Relaxed surfaces of Ti3Ru3SP2 (P-6)

Miller indices refer to the conventional cell with roughly a = 6.2 Å, c = 3.6 Å. A slab's termination, or an adsorbate's site, needn't be the most stable one. Unless it was free, the lattice is the bulk crystal's, which may come from another functional.

A (11-21) slab (10 P, 15 Ru, 5 S and 15 Ti atoms), relaxed in r2SCAN+rVV10 with the first 14 atoms held:
45
Lattice="7.1879 0 0 -0.764 7.1472 0 0 0 25.3447" pbc="T T F"
P 0.943 1.05 10.898
Ru 2.547 2.851 10.887
P 6.424 4.481 12.081
S 3.773 6.864 12.081
Ti 5.025 2.304 12.262
Ti 1.708 5.236 12.306
Ru 2.564 0.826 12.67
Ru 0.549 2.62 12.686
Ti 6.295 6.954 12.857
P 2.83 3.149 13.264
Ru 4.434 4.95 13.253
S 6.424 1.816 14.446
P 1.123 6.581 14.446
Ti -0.277 4.403 14.628
P 2.92 0.557 7.327
S 0.328 3.012 7.367
Ti 5.23 1.449 7.728
Ti 0.98 5.428 7.723
P 5.831 6.378 8.075
Ti 2.855 3.099 8.168
Ru 5.484 4.048 8.215
Ru 3.558 5.933 8.227
Ru 0.881 0.973 8.591
P 4.593 2.469 9.833
S 1.96 4.832 9.839
Ti 3.154 0.233 9.935
Ti -0.142 3.143 9.986
Ru 5.849 0.481 10.147
Ru -0.134 5.866 10.182
Ti 4.475 4.953 10.447
Ti 4.285 0.338 14.768
Ru 2.428 4.739 15.139
Ru 4.437 2.946 15.178
Ti 1.797 1.928 15.28
P 4.744 5.362 15.433
Ru 6.338 7.089 15.665
S 1.015 3.853 17.006
Ti 1.394 6.352 17.012
P 3.626 1.417 17.149
Ti 6.017 2.056 17.075
Ru 6.004 4.701 17.16
Ru 4.016 6.524 17.195
Ti 3.48 3.854 17.46
Ru 1.312 1.536 17.622
P 6.202 6.927 18.108

A (20-21) slab (10 P, 15 Ru, 5 S and 15 Ti atoms), relaxed in r2SCAN+rVV10 with the first 16 atoms held:
45
Lattice="6.173 0 0 3.0865 9.1007 0 0 0 24.8042" pbc="T T F"
Ru 4.615 2.973 10.965
Ti 4.924 0.18 11.678
P 3.086 7.007 11.676
Ru 0.789 2.191 12.042
Ti 2.555 4.49 12.01
P 6.173 4.47 12.037
Ru 6.942 6.756 12.022
S 3.086 1.933 12.397
Ti 4.867 8.741 12.422
Ru 4.615 5.954 13.128
P 6.173 0.887 13.84
Ti 4.924 3.161 13.841
Ru 3.855 0.636 14.185
Ru 6.962 5.171 14.206
Ti 2.555 7.47 14.173
P 6.173 7.451 14.2
P 3.152 1.346 7.279
Ti 1.97 3.608 7.513
P 3.135 7.927 7.518
Ti 5.63 7.962 7.834
S 6.251 5.291 7.935
Ru 0.85 1.252 7.978
Ru 3.87 5.704 7.993
Ti 4.824 3.027 8.15
Ru 4.621 0.03 8.703
Ti 7.99 6.379 9.41
P 3.1 4.133 9.607
Ti 2.58 1.533 9.827
Ru 6.945 3.693 9.763
Ru 3.872 8.208 9.806
P 6.085 1.423 9.998
Ti 4.958 5.754 10.241
S 6.189 8.128 10.283
S 3.096 4.813 14.467
Ti 1.735 2.544 14.672
Ru 4.619 8.853 15.33
Ti 4.894 5.981 15.953
Ru 3.887 3.204 16.107
Ti 5.699 1.284 16.225
P 6.102 3.873 16.217
Ru 7.014 7.761 16.217
P 3.228 0.885 16.638
Ti 1.929 5.24 16.57
S 3.131 7.52 16.74
Ru 1.506 2.367 17.03

A (10-10) slab (12 P, 18 Ru, 6 S and 18 Ti atoms), relaxed in r2SCAN+rVV10 with the first 18 atoms held:
54
Lattice="7.1879 0 0 3.4146 6.3251 0 0 0 29.4061" pbc="T T F"
Ru 4.624 2.758 12.696
Ru 9.925 5.921 12.696
S 2.651 1.581 13.135
S 7.952 4.744 13.135
Ti 7.317 2.221 13.582
Ti 5.431 5.384 13.582
Ti 4.716 0.669 14.502
Ti 2.829 3.832 14.502
P 0 0 14.917
P 5.301 3.163 14.917
Ru 1.99 1.187 15.344
Ru 7.292 4.35 15.344
P 3.594 0 16.699
Ti 6.701 1.853 16.665
Ru 3.988 2.379 16.71
P 1.707 3.163 16.699
Ti 4.814 5.016 16.665
Ru 9.29 5.542 16.71
Ru 1.973 1.175 7.541
Ru 7.273 4.34 7.541
S 5.152 3.073 7.681
S 10.453 6.236 7.681
Ti 4.507 0.544 8.181
Ti 2.619 3.707 8.181
Ti 7.359 2.246 9.037
Ti 5.473 5.409 9.038
P 2.66 1.587 9.615
P 7.962 4.75 9.615
Ru 4.625 2.761 10.012
Ru 9.928 5.92 10.012
Ti 4.062 0.279 11.3
P 6.262 1.591 11.32
Ti 2.175 3.442 11.3
P 4.377 4.755 11.322
Ru 1.343 0.802 11.369
Ru 6.645 3.963 11.369
Ru 1.985 1.174 18.033
Ru 7.277 4.352 18.033
S 5.292 3.185 18.516
S 3.43 6.306 18.516
Ti 2.771 3.797 18.905
Ti 4.69 0.654 18.98
Ti 7.317 2.221 19.874
Ti 5.476 5.411 19.894
P 2.635 1.595 20.24
P 7.957 4.724 20.24
Ru 4.554 2.804 20.744
Ru 9.932 5.837 20.744
Ti 3.806 0.127 21.923
Ru 1.206 1.114 21.943
Ti 2.285 3.507 21.884
Ru 6.855 3.694 21.943
P 5.972 1.418 22.127
P 4.687 4.94 22.2

A (12-31) slab (12 P, 18 Ru, 6 S and 18 Ti atoms), relaxed in r2SCAN+rVV10 with the first 20 atoms held:
54
Lattice="7.1879 0 0 -1.1227 9.5441 0 0 0 24.6862" pbc="T T F"
Ti 0.943 7.558 10.25
Ti 2.163 2.827 10.893
Ru 2.737 5.657 11.145
Ru 6.639 3.287 11.15
P 2.651 0.312 11.304
Ru 4.641 1.535 11.615
P 4.358 3.93 11.599
S 6.065 7.548 11.894
Ti 3.544 8.329 11.882
Ti 0.179 0.634 12.022
Ti 0.277 5.447 12.664
Ru 4.752 5.907 12.922
Ru 0.85 8.277 12.917
P 0.764 2.932 13.075
Ru 2.754 4.155 13.386
P 2.471 6.55 13.37
S 5.301 0.624 13.665
Ti 2.78 1.404 13.653
Ti 5.48 3.254 13.793
Ti 5.578 8.066 14.436
Ti 4.572 7.221 7.514
P 5.182 4.787 7.721
P -0.339 8.493 7.652
Ru 6.125 0.498 7.811
Ru 2.016 7.873 7.896
Ru -0.096 6.197 8.264
S 2.449 2.588 8.402
Ti 0.1 3.429 8.478
Ti 2.688 5.188 8.506
Ti 4.153 0.182 9.252
Ru 1.403 0.596 9.332
Ru 4.592 3.094 9.323
P 3.421 7.284 9.648
P 6.377 1.411 9.829
Ru 5.554 8.303 9.75
Ti 5.422 5.677 10.149
S 0.718 5.01 10.21
Ru 0.042 1.452 14.732
Ru 2.967 8.423 14.694
P 6.09 5.493 14.779
P 0.603 9.249 14.971
Ru 0.765 6.888 15.243
S 3.485 3.18 15.535
Ti 0.95 4.001 15.499
Ti 3.683 5.755 15.684
Ti 4.937 0.969 16.205
Ru 5.773 3.588 16.245
Ru 2.302 1.322 16.395
Ru -0.797 9.014 16.739
P 4.25 8.006 16.765
Ti 6.251 6.349 17.038
P 0.079 1.901 17.095
S 1.553 5.766 17.209
Ti 1.809 8.377 17.153
